Relaxed structures from a DFT study of gaseous HfO(OH)2; name: dihydroxooxohafnium

They can include metastable forms and fragments. An ion may have rearranged or come apart. Learned potentials proposed many of the starting structures.

The neutral form of HfO(OH)2 (2 H, 1 Hf and 3 O atoms, singlet), relaxed in ωB97X-D3(BJ):
6
pbc="F F F"
Hf -0.325 0.376 0.203
O 0.576 1.345 1.374
O -0.715 -1.466 0.786
H -0.548 -2.052 1.522
O 0.193 0.653 -1.678
H 0.819 1.145 -2.206

The cation of HfO(OH)2 (2 H, 1 Hf and 3 O atoms, charge +1, doublet), relaxed in ωB97X-D3(BJ):
6
pbc="F F F"
Hf -0.383 0.514 0.328
O 0.929 1.359 1.503
O -0.607 -1.247 0.902
H -0.588 -2.199 1.036
O 0.148 0.808 -1.438
H 0.501 0.766 -2.331

The anion of HfO(OH)2 (2 H, 1 Hf and 3 O atoms, charge -1, doublet), relaxed in ωB97X-D3(BJ):
6
pbc="F F F"
Hf -0.495 0.422 0.203
O 0.659 1.186 1.352
O -0.78 -1.528 0.667
H -0.394 -1.943 1.438
O 0.122 0.672 -1.709
H 0.888 1.191 -1.952
